Relaxed crystal structures

Fe2ScF9 (P-3m1), relaxed in r2SCAN+U:
{"group": "P-3m1", "cell": {"a": 5.535, "c": 6.787}, "sites": [["Fe", "2d", "1/3", "2/3", 0.3394], ["Sc", "1a", 0, 0, 0], ["F", "3f", 0.5, 0, 0.5], ["F", "6i", 0.1701, 0.8299, 0.173]]}

Fe2OF4 (I4/mmm), relaxed in r2SCAN+U:
{"group": "I4/mmm", "cell": {"a": 5.236, "c": 9.307}, "sites": [["Fe", "4e", 0, 0, 0.1898], ["O", "2a", 0, 0, 0], ["F", "8f", 0.25, 0.25, 0.25]]}

NeFe2F6 (Fm-3m), relaxed in r2SCAN+U:
{"group": "Fm-3m", "cell": {"a": 7.735}, "sites": [["Ne", "4a", 0, 0, 0], ["Fe", "8c", 0.25, 0.25, 0.25], ["F", "24d", 0, 0.25, 0.25]]}

HeFe2F6 (Fm-3m), relaxed in r2SCAN+U:
{"group": "Fm-3m", "cell": {"a": 7.719}, "sites": [["He", "4a", 0, 0, 0], ["Fe", "8c", 0.25, 0.25, 0.25], ["F", "24d", 0, 0.25, 0.25]]}

HeFe2F6 (Fm-3m), relaxed in HSE06:
{"group": "Fm-3m", "cell": {"a": 7.718}, "sites": [["He", "4a", 0, 0, 0], ["Fe", "8c", 0.25, 0.25, 0.25], ["F", "24d", 0, 0.25, 0.25]]}
